Relaxed structures from a DFT study of Al on S's site in free-standing monolayer 2H-MoS2

They can include metastable forms and reference structures, such as a clean host or a free molecule. Learned potentials proposed many of the starting structures, and made any amorphous part.

A slab (AlMo36S71, net moment 1 μB), relaxed in HSE06:
108
Lattice="18.902 0 0 -9.451 16.3696 0 0 0 19" pbc="T T F"
S 0.007 1.823 7.717
S 3.179 1.814 7.727
S 15.726 1.813 7.73
S -1.582 4.574 7.733
S 1.585 4.575 7.727
S -7.856 15.441 7.733
S 7.857 15.441 7.729
S 6.311 1.82 7.785
S 9.454 1.821 7.796
S 12.597 1.822 7.787
S 7.881 4.549 7.797
S 11.027 4.549 7.799
S 4.733 4.551 7.783
S 14.173 4.551 7.788
S -3.155 7.28 7.79
S 0 7.286 7.781
S 3.157 7.283 7.785
S 6.305 7.278 7.797
S 9.453 7.276 7.802
S 12.601 7.277 7.8
S -4.726 10.003 7.8
S -1.576 10.007 7.793
S 1.576 10.007 7.792
S 4.728 10.004 7.796
S 7.878 10.003 7.798
S 11.028 10.002 7.8
S -6.298 12.725 7.789
S -3.148 12.729 7.793
S 0 12.732 7.794
S 3.148 12.729 7.79
S 6.301 12.726 7.787
S 9.452 12.727 7.787
S -4.716 15.455 7.781
S -1.571 15.459 7.792
S 1.571 15.46 7.79
S 4.713 15.453 7.774
Mo 1.593 2.739 9.233
Mo 17.324 2.727 9.234
Mo 9.448 16.367 9.234
Mo 3.137 0.006 9.302
Mo 6.301 0.003 9.333
Mo 9.452 0 9.341
Mo 12.602 0.001 9.331
Mo 15.759 0.004 9.298
Mo 4.722 2.725 9.319
Mo 7.876 2.729 9.342
Mo 11.03 2.729 9.344
Mo 14.186 2.725 9.323
Mo -0.001 5.442 9.303
Mo -3.142 5.451 9.324
Mo 3.146 5.455 9.319
Mo 6.301 5.457 9.34
Mo 9.453 5.457 9.348
Mo 12.604 5.456 9.344
Mo -4.723 8.183 9.346
Mo -1.575 8.184 9.335
Mo 1.578 8.184 9.333
Mo 4.726 8.184 9.342
Mo 7.877 8.186 9.348
Mo -6.301 10.916 9.346
Mo -3.149 10.913 9.344
Mo 0.001 10.912 9.341
Mo 3.151 10.913 9.341
Mo 6.303 10.916 9.343
Mo 9.452 10.915 9.344
Mo -4.726 13.642 9.335
Mo -1.575 13.642 9.341
Mo 1.576 13.642 9.34
Mo 4.727 13.641 9.331
Mo -7.877 13.651 9.324
Mo 7.878 13.651 9.322
Mo 11.028 8.186 9.35
S 3.102 1.821 10.845
S 15.808 1.809 10.849
S -1.544 4.5 10.849
S 1.552 4.504 10.845
S -7.901 15.51 10.849
S 7.895 15.513 10.849
S 6.288 1.82 10.88
S 9.452 1.818 10.89
S 12.617 1.817 10.881
S 4.715 4.541 10.871
S 7.873 4.546 10.892
S 11.031 4.545 10.894
S 14.19 4.539 10.877
S -3.141 7.263 10.884
S 0.002 7.255 10.867
S 3.145 7.264 10.88
S 6.298 7.273 10.892
S 9.452 7.276 10.897
S 12.606 7.273 10.895
S -4.724 10.005 10.893
S -1.573 9.999 10.889
S 1.576 9.999 10.887
S 4.726 10.005 10.89
S 7.877 10.009 10.894
S 11.026 10.009 10.895
S -6.307 12.746 10.883
S -3.153 12.736 10.888
S 0.001 12.733 10.888
S 3.155 12.735 10.885
S 6.308 12.746 10.88
S 9.451 12.747 10.876
S -4.742 15.472 10.866
S -1.579 15.463 10.887
S 1.581 15.462 10.886
S 4.741 15.469 10.864
Al -0.117 1.747 11.283

A slab (AlMo36S71, charge -1, net moment 2 μB), relaxed in r2SCAN+rVV10:
108
Lattice="19.0338 0 0 -9.5169 16.4837 0 0 0 19" pbc="T T F"
S 0.004 1.834 7.778
S 3.222 1.81 7.767
S 6.364 1.827 7.82
S 9.52 1.829 7.834
S 12.677 1.828 7.823
S 15.823 1.813 7.769
S -1.581 4.588 7.791
S 1.592 4.626 7.77
S 4.773 4.587 7.813
S 7.942 4.581 7.834
S 11.108 4.581 7.84
S 14.278 4.58 7.831
S -3.172 7.324 7.84
S -0.002 7.335 7.826
S 3.179 7.342 7.822
S 6.352 7.335 7.835
S 9.525 7.331 7.846
S 12.694 7.329 7.848
S -1.59 10.073 7.843
S 1.582 10.076 7.835
S 4.759 10.076 7.836
S 7.935 10.079 7.842
S 11.107 10.078 7.849
S -6.346 12.822 7.841
S -3.173 12.815 7.842
S -0.006 12.815 7.838
S 3.161 12.812 7.83
S 6.338 12.814 7.826
S 9.52 12.825 7.834
S 7.901 15.548 7.773
S -7.92 15.568 7.792
S -4.748 15.559 7.823
S -1.584 15.56 7.833
S 1.574 15.559 7.829
S 4.732 15.552 7.808
S -4.759 10.073 7.851
Mo 18.992 0.005 9.303
Mo 17.42 2.706 9.299
Mo 1.635 2.767 9.274
Mo 6.329 16.478 9.346
Mo 3.177 0.017 9.356
Mo 6.349 -0.001 9.381
Mo 4.768 2.745 9.356
Mo 7.935 2.746 9.386
Mo 11.105 2.744 9.389
Mo 14.276 2.734 9.367
Mo -3.158 5.48 9.378
Mo 0.015 5.485 9.358
Mo 3.175 5.499 9.357
Mo 6.35 5.497 9.381
Mo 9.522 5.495 9.396
Mo 12.696 5.491 9.395
Mo -4.752 8.238 9.404
Mo -1.584 8.238 9.392
Mo 1.587 8.242 9.383
Mo 4.76 8.245 9.389
Mo 7.934 8.247 9.397
Mo 11.108 8.245 9.404
Mo -6.344 10.996 9.405
Mo -3.172 10.988 9.403
Mo -0.002 10.986 9.396
Mo 3.169 10.988 9.391
Mo 6.343 10.993 9.392
Mo 9.518 10.999 9.397
Mo -4.758 13.739 9.392
Mo -1.588 13.734 9.395
Mo 1.581 13.732 9.389
Mo 4.749 13.732 9.378
Mo 7.922 13.747 9.371
Mo -7.934 13.758 9.38
Mo -0.002 16.479 9.389
Mo 3.163 16.477 9.376
S 3.14 1.844 10.902
S 6.336 1.833 10.932
S 9.518 1.828 10.944
S 12.699 1.823 10.934
S 15.895 1.806 10.91
S -1.547 4.504 10.905
S 1.581 4.534 10.901
S 4.752 4.573 10.917
S 7.929 4.577 10.943
S 11.11 4.573 10.949
S 14.294 4.56 10.933
S -3.158 7.304 10.948
S 0.006 7.304 10.93
S 3.169 7.314 10.934
S 6.343 7.324 10.944
S 1.586 10.066 10.947
S 4.757 10.074 10.946
S -6.355 12.845 10.948
S 3.17 12.82 10.943
S 6.344 12.835 10.937
S 9.512 12.848 10.936
S -7.969 15.642 10.905
S -4.77 15.582 10.929
S -1.59 15.569 10.945
S 1.586 15.565 10.942
S 4.758 15.569 10.921
S 7.928 15.617 10.91
S 9.518 7.327 10.954
S 12.696 7.319 10.956
S -4.757 10.073 10.959
S -1.583 10.066 10.954
S 7.93 10.082 10.951
S 11.102 10.082 10.958
S -3.175 12.825 10.953
S -0.001 12.819 10.95
Al 0.085 1.904 11.233

A slab (AlMo36S71, charge -1), relaxed in r2SCAN+rVV10:
108
Lattice="19.0338 0 0 -9.5169 16.4837 0 0 0 19" pbc="T T F"
S 3.22 1.807 7.928
S 15.817 1.807 7.924
S -1.587 4.63 7.925
S 1.588 4.63 7.927
S -7.885 15.54 7.928
S 7.887 15.54 7.924
S 0.001 1.832 8.024
S 6.36 1.826 7.959
S 9.516 1.828 7.963
S 12.674 1.826 7.953
S 4.762 4.579 7.961
S 7.932 4.577 7.963
S 11.1 4.577 7.96
S 14.272 4.581 7.955
S -3.175 7.342 7.954
S 0.001 7.343 7.956
S 3.176 7.341 7.957
S 6.345 7.327 7.962
S 9.517 7.325 7.963
S 12.689 7.328 7.96
S -4.756 10.075 7.962
S -1.585 10.08 7.96
S 1.586 10.08 7.96
S 4.756 10.073 7.962
S 7.929 10.072 7.961
S 11.105 10.072 7.961
S -6.332 12.81 7.957
S -3.166 12.818 7.961
S -0.001 12.82 7.962
S 3.166 12.817 7.959
S 6.333 12.809 7.953
S 9.518 12.817 7.957
S -4.743 15.559 7.959
S -1.581 15.563 7.962
S 1.58 15.563 7.959
S 4.743 15.558 7.953
Mo 4.775 2.737 9.508
Mo 7.935 2.744 9.52
Mo 11.1 2.745 9.516
Mo 14.26 2.738 9.5
Mo 1.676 2.797 9.462
Mo 17.361 2.798 9.461
Mo -3.172 5.512 9.501
Mo -0.001 5.511 9.505
Mo 3.172 5.512 9.506
Mo 6.347 5.495 9.516
Mo 9.517 5.493 9.517
Mo 12.687 5.495 9.512
Mo -4.758 8.245 9.516
Mo 4.758 8.245 9.518
Mo 7.93 8.242 9.517
Mo 11.104 8.242 9.517
Mo -1.588 8.252 9.514
Mo 1.588 8.252 9.515
Mo -6.341 10.987 9.518
Mo -3.169 10.99 9.519
Mo 0 10.991 9.518
Mo 3.169 10.99 9.518
Mo 6.341 10.987 9.516
Mo 9.517 10.987 9.514
Mo -7.914 13.727 9.505
Mo -4.75 13.729 9.517
Mo -1.583 13.734 9.519
Mo 1.584 13.734 9.517
Mo 4.75 13.729 9.512
Mo 7.916 13.727 9.502
Mo 9.517 16.381 9.461
Mo -6.33 16.475 9.508
Mo -3.162 16.479 9.518
Mo 0 16.479 9.519
Mo 3.162 16.479 9.512
Mo 6.33 16.475 9.502
Al 0.004 1.829 11.03
S 3.171 1.828 11.066
S 6.349 1.827 11.075
S 9.519 1.829 11.074
S 12.687 1.827 11.068
S 15.861 1.829 11.06
S -1.584 4.58 11.062
S 1.583 4.58 11.063
S 4.756 4.578 11.061
S 7.931 4.578 11.073
S 11.105 4.578 11.07
S 14.278 4.577 11.055
S -3.171 7.33 11.07
S 0 7.333 11.065
S 3.17 7.331 11.072
S 6.344 7.326 11.073
S 9.517 7.326 11.072
S 12.69 7.324 11.07
S -4.756 10.073 11.073
S -1.585 10.076 11.074
S 1.585 10.077 11.075
S 4.757 10.075 11.073
S 7.931 10.075 11.071
S 11.103 10.074 11.071
S -6.34 12.819 11.073
S -3.168 12.819 11.076
S 0.001 12.82 11.075
S 3.17 12.82 11.073
S 6.34 12.82 11.069
S 9.516 12.823 11.058
S -7.929 15.571 11.064
S -4.752 15.564 11.068
S -1.583 15.564 11.076
S 1.585 15.564 11.074
S 4.753 15.564 11.063
S 7.927 15.569 11.06

A slab (AlMo36S71, charge -1), relaxed in HSE06:
108
Lattice="18.902 0 0 -9.451 16.3696 0 0 0 19" pbc="T T F"
S 3.204 1.793 7.925
S 15.7 1.794 7.93
S -1.579 4.605 7.929
S 1.579 4.606 7.926
S -7.828 15.427 7.926
S 7.827 15.427 7.927
S 0 1.819 8.018
S 6.32 1.812 7.964
S 9.452 1.814 7.976
S 12.584 1.812 7.967
S 7.88 4.546 7.972
S 11.024 4.546 7.974
S 4.732 4.551 7.965
S 14.172 4.55 7.969
S -3.153 7.294 7.967
S 0 7.294 7.968
S 3.154 7.295 7.965
S 6.302 7.279 7.972
S 9.452 7.275 7.976
S 12.602 7.278 7.974
S -4.721 10.006 7.976
S -1.573 10.012 7.975
S 1.574 10.012 7.975
S 4.722 10.006 7.975
S 7.874 10.002 7.973
S 11.03 10.002 7.973
S -6.286 12.719 7.965
S -3.142 12.729 7.974
S 0 12.732 7.979
S 3.143 12.729 7.975
S 6.285 12.719 7.966
S 9.451 12.725 7.966
S -4.709 15.45 7.966
S -1.568 15.455 7.974
S 1.57 15.455 7.975
S 4.71 15.451 7.969
Mo 1.668 2.78 9.446
Mo 9.452 16.264 9.448
Mo 4.743 2.719 9.5
Mo 7.88 2.726 9.52
Mo 11.023 2.726 9.522
Mo 14.16 2.719 9.504
Mo 17.238 2.78 9.45
Mo -3.15 5.476 9.504
Mo 0.001 5.47 9.501
Mo 3.152 5.476 9.501
Mo 6.304 5.458 9.515
Mo 9.452 5.456 9.521
Mo 12.599 5.458 9.518
Mo -4.725 8.189 9.523
Mo -1.576 8.195 9.519
Mo 1.577 8.195 9.518
Mo 4.726 8.189 9.521
Mo 7.876 8.185 9.521
Mo 11.027 8.185 9.522
Mo -6.296 10.911 9.522
Mo -3.147 10.915 9.525
Mo 0 10.916 9.526
Mo 3.147 10.915 9.525
Mo 6.297 10.911 9.521
Mo 9.451 10.91 9.516
Mo -7.859 13.631 9.502
Mo -4.717 13.635 9.518
Mo -1.572 13.64 9.526
Mo 1.573 13.64 9.526
Mo 4.717 13.634 9.519
Mo 7.859 13.631 9.502
Mo -6.289 16.363 9.499
Mo -3.14 16.366 9.517
Mo 0 16.366 9.525
Mo 3.141 16.366 9.52
Mo 6.29 16.363 9.502
Al 0.006 1.817 11.008
S 3.148 1.819 11.047
S 1.576 4.544 11.047
S 4.723 4.545 11.047
S 9.451 12.736 11.048
S -7.877 15.463 11.048
S 7.879 15.461 11.049
S 6.302 1.816 11.064
S 9.451 1.817 11.071
S 12.6 1.816 11.067
S 15.757 1.819 11.05
S -1.572 4.544 11.05
S 7.875 4.547 11.066
S 11.028 4.547 11.067
S 14.181 4.545 11.051
S -3.148 7.278 11.066
S 0.001 7.276 11.057
S 3.149 7.278 11.064
S 6.3 7.274 11.066
S 9.451 7.275 11.067
S 12.602 7.274 11.068
S -4.724 10.005 11.071
S -1.574 10.005 11.073
S 1.575 10.005 11.073
S 4.725 10.004 11.07
S 7.877 10.005 11.066
S 11.026 10.005 11.067
S -6.297 12.733 11.065
S -3.149 12.732 11.073
S 0 12.732 11.075
S 3.149 12.732 11.073
S 6.298 12.732 11.065
S -4.725 15.46 11.055
S -1.575 15.459 11.072
S 1.574 15.459 11.074
S 4.725 15.459 11.058

A slab (AlMo36S71, charge -1, net moment 2 μB), relaxed in HSE06:
108
Lattice="18.902 0 0 -9.451 16.3696 0 0 0 19" pbc="T T F"
S 0.003 1.822 7.782
S 3.204 1.797 7.772
S 6.321 1.815 7.825
S 9.454 1.816 7.839
S 12.589 1.815 7.829
S 15.711 1.801 7.775
S 7.886 4.55 7.838
S 11.031 4.549 7.844
S 14.179 4.548 7.837
S -1.571 4.56 7.798
S 1.581 4.597 7.777
S 4.739 4.555 7.82
S -3.15 7.274 7.845
S -0.002 7.282 7.835
S 3.156 7.291 7.829
S 6.307 7.284 7.84
S 9.458 7.281 7.849
S -1.579 10.002 7.849
S 1.57 10.005 7.841
S 4.725 10.007 7.841
S 7.88 10.009 7.845
S -6.302 12.734 7.845
S -3.151 12.726 7.847
S -0.007 12.726 7.844
S 3.139 12.724 7.835
S 6.293 12.725 7.831
S 9.453 12.737 7.838
S 4.699 15.444 7.814
S 7.844 15.44 7.777
S -7.863 15.459 7.795
S -4.716 15.452 7.83
S -1.573 15.452 7.838
S 1.563 15.452 7.834
S 12.606 7.278 7.851
S -4.726 10.003 7.855
S 11.03 10.009 7.852
Mo 18.862 0.002 9.296
Mo 1.629 2.748 9.271
Mo 17.296 2.69 9.295
Mo 6.284 16.364 9.343
Mo 3.155 0.018 9.354
Mo 6.305 -0.001 9.378
Mo 4.737 2.726 9.354
Mo 7.881 2.727 9.383
Mo 11.027 2.725 9.386
Mo 14.175 2.716 9.366
Mo -3.138 5.444 9.376
Mo 0.013 5.446 9.359
Mo 3.154 5.463 9.357
Mo 6.307 5.46 9.378
Mo 9.456 5.458 9.391
Mo 12.607 5.454 9.391
Mo -4.721 8.181 9.4
Mo -1.574 8.181 9.391
Mo 1.577 8.185 9.382
Mo 4.727 8.188 9.386
Mo 7.879 8.19 9.392
Mo 11.03 8.188 9.399
Mo -6.301 10.92 9.4
Mo -3.15 10.912 9.4
Mo -0.002 10.91 9.394
Mo 3.146 10.912 9.388
Mo 6.299 10.917 9.388
Mo 9.451 10.922 9.392
Mo -4.726 13.644 9.389
Mo -1.577 13.639 9.392
Mo 1.569 13.637 9.386
Mo 4.716 13.636 9.375
Mo -7.879 13.662 9.376
Mo 7.866 13.651 9.368
Mo -0.002 16.366 9.386
Mo 3.14 16.363 9.374
S 3.123 1.832 10.893
S 6.294 1.82 10.922
S 9.452 1.816 10.933
S 12.61 1.811 10.924
S 15.783 1.794 10.899
S -1.541 4.475 10.898
S 1.574 4.504 10.894
S 4.721 4.542 10.907
S 7.875 4.546 10.931
S 11.032 4.542 10.936
S 14.192 4.53 10.923
S -3.138 7.254 10.937
S 0.006 7.253 10.921
S 3.149 7.265 10.924
S 6.3 7.274 10.933
S 9.452 7.276 10.941
S 12.606 7.27 10.944
S -4.726 10.004 10.947
S -1.574 9.997 10.943
S 1.575 9.997 10.937
S 4.724 10.005 10.935
S 7.875 10.013 10.938
S 11.024 10.013 10.944
S -3.154 12.736 10.942
S -0.001 12.73 10.939
S 3.148 12.732 10.932
S 6.299 12.746 10.925
S -6.311 12.754 10.936
S 9.445 12.758 10.924
S -7.914 15.531 10.895
S -4.737 15.475 10.918
S -1.579 15.462 10.934
S 1.574 15.458 10.931
S 4.725 15.461 10.911
S 7.873 15.508 10.898
Al 0.089 1.899 11.228

A slab (AlMo36S71, charge -1), relaxed in HSE06:
108
Lattice="18.902 0 0 -9.451 16.3696 0 0 0 19" pbc="T T F"
S 0.001 1.816 7.798
S 3.208 1.792 7.784
S 6.322 1.812 7.838
S 12.581 1.812 7.837
S 15.695 1.792 7.783
S -1.575 4.579 7.799
S 1.577 4.578 7.799
S 4.734 4.553 7.84
S 14.17 4.553 7.839
S 0.001 7.28 7.849
S -4.705 15.446 7.838
S -1.566 15.449 7.849
S 1.568 15.449 7.848
S 4.708 15.446 7.837
S -7.858 15.453 7.807
S 7.86 15.453 7.806
S 9.452 1.814 7.85
S 7.881 4.55 7.853
S 11.023 4.55 7.853
S -3.153 7.281 7.851
S 3.155 7.28 7.851
S 6.304 7.283 7.86
S 9.452 7.283 7.863
S 12.6 7.283 7.86
S -4.725 10.005 7.864
S -1.574 10.002 7.86
S 1.576 10.002 7.86
S 4.728 10.005 7.864
S 7.878 10.011 7.866
S 11.026 10.011 7.866
S -6.298 12.731 7.856
S -3.145 12.723 7.857
S 0.001 12.723 7.858
S 3.147 12.723 7.857
S 6.3 12.731 7.856
S 9.452 12.74 7.858
Mo 0.001 0.007 9.323
Mo 1.63 2.715 9.291
Mo 17.273 2.715 9.29
Mo 3.167 0.01 9.364
Mo 15.737 0.01 9.363
Mo 4.738 2.72 9.37
Mo 7.88 2.726 9.396
Mo 11.024 2.726 9.396
Mo 14.165 2.72 9.369
Mo 0.001 5.442 9.37
Mo -3.145 5.451 9.379
Mo 3.148 5.451 9.379
Mo 6.303 5.457 9.397
Mo 9.452 5.458 9.404
Mo 12.601 5.457 9.397
Mo -4.723 8.184 9.408
Mo -1.574 8.18 9.401
Mo 1.576 8.18 9.401
Mo 4.725 8.184 9.408
Mo 7.877 8.19 9.411
Mo 11.027 8.19 9.411
Mo -6.299 10.919 9.411
Mo -3.147 10.91 9.41
Mo 0.001 10.908 9.409
Mo 3.149 10.91 9.409
Mo 6.302 10.919 9.411
Mo 9.452 10.924 9.411
Mo -4.719 13.639 9.399
Mo -1.572 13.636 9.404
Mo 1.574 13.636 9.404
Mo 4.721 13.639 9.398
Mo -7.871 13.659 9.392
Mo 7.874 13.659 9.392
Mo -3.14 16.364 9.389
Mo 0.001 16.364 9.398
Mo 3.142 16.364 9.388
S 3.131 1.815 10.909
S 6.298 1.815 10.935
S 9.452 1.815 10.945
S 12.607 1.815 10.934
S 15.773 1.816 10.908
S -1.557 4.482 10.909
S 1.559 4.482 10.909
S 4.719 4.535 10.926
S 7.874 4.544 10.946
S 11.03 4.544 10.946
S 14.185 4.534 10.925
S 0.001 7.249 10.934
S -3.142 7.256 10.945
S 3.144 7.256 10.945
S -6.303 12.75 10.949
S 6.305 12.75 10.948
S 9.452 12.76 10.944
S -7.887 15.521 10.915
S -4.727 15.468 10.929
S -1.574 15.459 10.946
S 1.577 15.459 10.946
S 4.729 15.468 10.929
S 7.889 15.522 10.915
S 6.3 7.271 10.953
S 9.452 7.276 10.955
S 12.605 7.271 10.952
S -4.723 10.003 10.957
S -1.573 9.994 10.955
S 1.575 9.994 10.955
S 4.726 10.003 10.956
S 7.878 10.012 10.958
S 11.027 10.012 10.958
S -3.149 12.732 10.953
S 0.001 12.728 10.954
S 3.151 12.732 10.952
Al -0.002 2.001 11.217

A slab (AlMo36S71, charge -2, net moment 1 μB), relaxed in r2SCAN+rVV10:
108
Lattice="19.0338 0 0 -9.5169 16.4837 0 0 0 19" pbc="T T F"
S 0.001 1.83 7.835
S 3.21 1.805 7.818
S 15.827 1.805 7.819
S -1.581 4.623 7.819
S 1.581 4.622 7.819
S -7.891 15.549 7.819
S 7.888 15.548 7.818
S 6.359 1.824 7.867
S 9.518 1.827 7.881
S 12.678 1.825 7.867
S 4.76 4.579 7.863
S 7.933 4.576 7.881
S 11.102 4.576 7.88
S 14.274 4.58 7.863
S -3.172 7.34 7.867
S 3.173 7.339 7.867
S 6.344 7.328 7.881
S 9.517 7.326 7.885
S 12.691 7.328 7.881
S 0 7.351 7.857
S -4.754 10.075 7.881
S -1.584 10.083 7.878
S 1.585 10.083 7.877
S 4.754 10.075 7.881
S 7.928 10.073 7.88
S 11.106 10.074 7.881
S -6.332 12.813 7.867
S -3.162 12.816 7.878
S 0 12.82 7.882
S 3.162 12.816 7.877
S 6.332 12.812 7.866
S 9.518 12.819 7.863
S -4.736 15.555 7.857
S -1.578 15.561 7.878
S 1.578 15.561 7.877
S 4.736 15.555 7.857
Mo 1.62 2.763 9.332
Mo 17.42 2.765 9.334
Mo 9.514 16.446 9.333
Mo 4.76 2.736 9.403
Mo 7.932 2.742 9.434
Mo 11.105 2.742 9.433
Mo 14.276 2.736 9.403
Mo -3.163 5.5 9.404
Mo -0.001 5.51 9.395
Mo 3.163 5.499 9.403
Mo 6.341 5.492 9.428
Mo 9.517 5.492 9.438
Mo 12.694 5.492 9.428
Mo -4.754 8.244 9.434
Mo 4.754 8.243 9.433
Mo 7.929 8.243 9.438
Mo 11.105 8.243 9.438
Mo -1.584 8.251 9.425
Mo 1.584 8.251 9.424
Mo -6.34 10.992 9.434
Mo -3.168 10.991 9.437
Mo 0 10.992 9.437
Mo 3.168 10.991 9.437
Mo 6.34 10.991 9.433
Mo 9.517 10.994 9.428
Mo -7.92 13.742 9.403
Mo -4.749 13.733 9.425
Mo -1.582 13.734 9.438
Mo 1.583 13.734 9.437
Mo 4.749 13.733 9.424
Mo 7.921 13.741 9.403
Mo -6.331 16.477 9.395
Mo -3.165 16.477 9.424
Mo 0 16.479 9.437
Mo 3.165 16.477 9.424
Mo 6.332 16.475 9.394
S 3.125 1.829 10.945
S 15.911 1.829 10.943
S -1.559 4.538 10.945
S 1.56 4.538 10.943
S -7.954 15.613 10.943
S 7.951 15.609 10.944
S 6.331 1.826 10.978
S 9.518 1.829 10.991
S 12.705 1.826 10.978
S 4.738 4.566 10.962
S 7.924 4.575 10.988
S 11.111 4.575 10.988
S 14.296 4.566 10.962
S -3.16 7.315 10.978
S 0 7.32 10.97
S 3.161 7.314 10.977
S 6.338 7.321 10.988
S 9.517 7.326 10.992
S 12.696 7.321 10.988
S -4.756 10.074 10.991
S -1.584 10.072 10.991
S 1.585 10.071 10.991
S 4.756 10.074 10.99
S 7.932 10.081 10.988
S 11.103 10.082 10.988
S -6.347 12.836 10.978
S -3.172 12.822 10.991
S 0 12.82 10.996
S 3.173 12.822 10.99
S 6.347 12.835 10.977
S 9.517 12.845 10.962
S -4.764 15.571 10.97
S -1.588 15.567 10.991
S 1.588 15.567 10.99
S 4.764 15.571 10.969
Al 0.005 1.829 11.182

A slab (AlMo36S71, charge -2, net moment 3 μB), relaxed in r2SCAN+rVV10:
108
Lattice="19.0338 0 0 -9.5169 16.4837 0 0 0 19" pbc="T T F"
S 0 1.837 7.784
S 3.223 1.81 7.77
S 6.364 1.826 7.825
S 9.516 1.829 7.838
S 12.671 1.826 7.825
S 15.81 1.809 7.77
S -1.587 4.606 7.788
S 1.586 4.596 7.792
S 4.763 4.582 7.83
S 7.932 4.581 7.844
S 11.099 4.582 7.842
S 14.267 4.585 7.824
S -3.174 7.331 7.838
S 0.001 7.327 7.837
S 3.175 7.325 7.844
S 12.687 7.332 7.848
S -1.584 10.068 7.848
S -6.343 12.818 7.84
S -3.165 12.811 7.843
S 0.002 12.811 7.846
S 3.171 12.81 7.846
S 6.348 12.822 7.846
S 9.517 12.831 7.845
S -7.91 15.561 7.788
S -4.737 15.553 7.82
S -1.577 15.556 7.835
S 1.582 15.557 7.837
S 4.742 15.555 7.823
S 7.918 15.565 7.792
S 6.346 7.332 7.851
S 9.515 7.334 7.854
S -4.76 10.075 7.852
S 1.59 10.069 7.85
S 4.761 10.073 7.856
S 7.932 10.08 7.857
S 11.102 10.081 7.855
Mo 0.011 0.019 9.313
Mo 1.634 2.717 9.295
Mo 17.397 2.731 9.287
Mo 3.189 0.009 9.353
Mo 15.851 0.012 9.355
Mo 4.767 2.735 9.365
Mo 7.932 2.743 9.391
Mo 11.101 2.744 9.39
Mo 14.267 2.741 9.362
Mo -0.001 5.476 9.366
Mo 3.165 5.48 9.376
Mo 6.343 5.494 9.394
Mo 9.517 5.496 9.399
Mo 12.69 5.494 9.39
Mo 15.864 5.487 9.37
Mo -4.755 8.24 9.401
Mo -1.585 8.233 9.395
Mo 1.584 8.233 9.397
Mo 4.757 8.237 9.405
Mo 7.93 8.247 9.408
Mo 11.103 8.246 9.406
Mo -6.344 10.997 9.404
Mo -3.169 10.985 9.402
Mo 0.002 10.982 9.403
Mo 3.173 10.985 9.406
Mo 6.347 10.997 9.408
Mo 9.517 11.003 9.406
Mo -4.754 13.733 9.389
Mo -1.583 13.73 9.396
Mo 1.587 13.73 9.397
Mo 4.756 13.738 9.393
Mo -7.925 13.757 9.382
Mo 7.933 13.762 9.385
Mo -3.162 16.481 9.381
Mo 0.001 16.479 9.391
Mo 3.167 16.481 9.382
S 3.15 1.818 10.913
S 6.34 1.827 10.935
S 9.517 1.828 10.944
S 12.697 1.828 10.934
S 15.886 1.829 10.908
S -1.571 4.512 10.906
S 1.565 4.505 10.91
S 4.748 4.562 10.93
S 7.927 4.573 10.948
S 11.108 4.575 10.946
S 14.283 4.566 10.926
S -3.164 7.305 10.944
S -0.002 7.296 10.937
S 3.163 7.301 10.947
S -6.348 12.84 10.946
S -3.171 12.821 10.95
S 6.354 12.845 10.948
S 9.52 12.854 10.943
S -7.94 15.637 10.912
S -4.76 15.575 10.926
S -1.586 15.565 10.944
S 1.59 15.567 10.944
S 4.764 15.579 10.928
S 7.953 15.641 10.913
S 6.343 7.32 10.956
S 9.516 7.327 10.957
S 12.693 7.32 10.952
S -4.758 10.073 10.955
S -1.584 10.061 10.954
S 1.587 10.062 10.956
S 4.759 10.073 10.959
S 7.933 10.082 10.96
S 11.104 10.084 10.958
S 0.001 12.817 10.952
S 3.175 12.821 10.953
Al -0.021 1.952 11.23
